Relaxed structures from a DFT study of atomic O adsorbed on Ir(111) precovered with 1.9 (EtCp) per nm²

They can include metastable forms and reference structures, such as a clean host or a free molecule. Learned potentials proposed many of the starting structures, and made any amorphous part.

A slab (C21H27Ir150), relaxed in rev-vdW-DF2 with the first 100 atoms held:
198
Lattice="13.643 0 0 -6.8215 11.8152 0 0 0 30" pbc="T T F"
Ir 1.364 0.788 6
Ir 4.093 0.788 6
Ir 6.821 0.788 6
Ir 9.55 0.788 6
Ir 12.279 0.788 6
Ir 0 3.151 6
Ir 2.729 3.151 6
Ir 5.457 3.151 6
Ir 8.186 3.151 6
Ir 10.914 3.151 6
Ir -1.364 5.514 6
Ir 1.364 5.514 6
Ir 4.093 5.514 6
Ir 6.822 5.514 6
Ir 9.55 5.514 6
Ir -2.729 7.877 6
Ir 0 7.877 6
Ir 2.729 7.877 6
Ir 5.457 7.877 6
Ir 8.186 7.877 6
Ir -4.093 10.24 6
Ir -1.364 10.24 6
Ir 1.364 10.24 6
Ir 4.093 10.24 6
Ir 6.822 10.24 6
Ir 0 0 8.228
Ir 2.729 0 8.228
Ir 5.457 0 8.228
Ir 8.186 0 8.228
Ir 10.914 0 8.228
Ir -1.364 2.363 8.228
Ir 1.364 2.363 8.228
Ir 4.093 2.363 8.228
Ir 6.822 2.363 8.228
Ir 9.55 2.363 8.228
Ir -2.729 4.726 8.228
Ir 0 4.726 8.228
Ir 2.729 4.726 8.228
Ir 5.457 4.726 8.228
Ir 8.186 4.726 8.228
Ir -4.093 7.089 8.228
Ir -1.364 7.089 8.228
Ir 1.364 7.089 8.228
Ir 4.093 7.089 8.228
Ir 6.821 7.089 8.228
Ir -5.457 9.452 8.228
Ir -2.729 9.452 8.228
Ir 0 9.452 8.228
Ir 2.729 9.452 8.228
Ir 5.457 9.452 8.228
Ir 0 1.575 10.456
Ir 2.729 1.575 10.456
Ir 5.457 1.575 10.456
Ir 8.186 1.575 10.456
Ir 10.914 1.575 10.456
Ir -1.364 3.938 10.456
Ir 1.364 3.938 10.456
Ir 4.093 3.938 10.456
Ir 6.822 3.938 10.456
Ir 9.55 3.938 10.456
Ir -2.729 6.301 10.456
Ir 0 6.301 10.456
Ir 2.729 6.301 10.456
Ir 5.457 6.301 10.456
Ir 8.186 6.301 10.456
Ir -4.093 8.665 10.456
Ir -1.364 8.665 10.456
Ir 1.364 8.665 10.456
Ir 4.093 8.665 10.456
Ir 6.821 8.665 10.456
Ir -5.457 11.027 10.456
Ir -2.729 11.027 10.456
Ir 0 11.027 10.456
Ir 2.729 11.027 10.456
Ir 5.457 11.027 10.456
Ir 1.364 0.788 12.684
Ir 4.093 0.788 12.684
Ir 6.821 0.788 12.684
Ir 9.55 0.788 12.684
Ir 12.279 0.788 12.684
Ir 0 3.151 12.684
Ir 2.729 3.151 12.684
Ir 5.457 3.151 12.684
Ir 8.186 3.151 12.684
Ir 10.914 3.151 12.684
Ir -1.364 5.514 12.684
Ir 1.364 5.514 12.684
Ir 4.093 5.514 12.684
Ir 6.822 5.514 12.684
Ir 9.55 5.514 12.684
Ir -2.729 7.877 12.684
Ir 0 7.877 12.684
Ir 2.729 7.877 12.684
Ir 5.457 7.877 12.684
Ir 8.186 7.877 12.684
Ir -4.093 10.24 12.684
Ir -1.364 10.24 12.684
Ir 1.364 10.24 12.684
Ir 4.093 10.24 12.684
Ir 6.822 10.24 12.684
Ir 2.727 -0.001 14.888
Ir 5.457 0.001 14.892
Ir 1.366 2.373 14.901
Ir 4.096 2.388 14.913
Ir 6.825 2.368 14.89
Ir 9.558 2.359 14.903
Ir 12.275 2.359 14.903
Ir -2.724 4.747 14.921
Ir 0.004 4.726 14.9
Ir 2.732 4.729 14.914
Ir 5.445 4.721 14.901
Ir 8.189 4.736 14.905
Ir -4.088 7.089 14.916
Ir -1.377 7.079 14.909
Ir 1.381 7.085 14.915
Ir 4.084 7.084 14.912
Ir 6.826 7.086 14.906
Ir -5.447 9.449 14.901
Ir -2.741 9.437 14.9
Ir 0.001 9.449 14.892
Ir 2.737 9.461 14.897
Ir 5.458 9.463 14.904
Ir 1.382 11.804 14.909
Ir 4.097 11.811 14.915
Ir 6.803 11.801 14.918
Ir 5.481 6.312 17.048
Ir -1.335 8.686 17.047
Ir 4.099 8.655 17.044
Ir 6.81 8.672 17.046
Ir 2.734 1.542 17.051
Ir 0.021 1.59 17.056
Ir 5.472 1.566 17.071
Ir 8.156 1.591 17.053
Ir -1.353 3.936 17.07
Ir 6.829 3.921 17.071
Ir 9.542 3.913 17.058
Ir -0.016 6.31 17.051
Ir 1.34 8.675 17.064
Ir -5.438 11.039 17.066
Ir -2.725 11.05 17.07
Ir -0.021 11.02 17.075
Ir 10.921 1.597 17.158
Ir 1.353 3.922 17.154
Ir 8.169 6.279 17.163
Ir -4.101 8.695 17.249
Ir 4.109 3.905 17.321
Ir -2.71 6.277 17.325
Ir 2.72 6.328 17.261
Ir 2.694 11.027 17.257
Ir 5.487 11.035 17.304
C 10.911 0.976 19.2
C 1.858 4.243 19.197
C 8.698 6.607 19.2
C 12.093 0.047 19.324
C 9.705 0.093 19.261
C 4.19 4.762 19.336
C 2.033 5.728 19.257
C 3.436 6.045 19.304
C -2.626 7.182 19.327
C 8.842 8.095 19.253
C -3.408 8.447 19.296
C 3.295 10.531 19.3
C 4.782 10.504 19.317
C 3.246 3.671 19.35
C 10.101 6.068 19.352
H 5.406 1.764 19.542
H -1.372 4.142 19.538
H 2.869 1.571 19.611
H 1.25 6.381 19.647
H 8.044 8.735 19.635
H 8.751 0.452 19.651
H 0.019 1.46 19.707
H 9.761 3.975 19.695
H 3.848 6.958 19.737
H -3.016 9.373 19.719
H 2.697 9.725 19.729
H 10.909 1.859 19.85
H 1.085 3.811 19.848
H 5.186 4.705 19.777
H -1.627 7.155 19.765
H 5.331 9.669 19.76
H 7.934 6.16 19.852
H -6.316 11.589 19.885
C 13.322 0.476 20.087
C 3.403 2.391 20.138
C 10.3 4.817 20.177
C 4.823 1.954 20.465
C -1.903 4.422 20.471
H -1.34 5.244 20.941
H 4.815 1.02 21.045
H 5.363 2.717 21.048
H 2.842 2.547 21.082
H 9.77 4.999 21.135
H -1.866 3.561 21.155
C 13.049 0.557 21.595
H 12.228 1.254 21.821
H 5.95 11.386 21.998
H 0.302 0.905 22.132
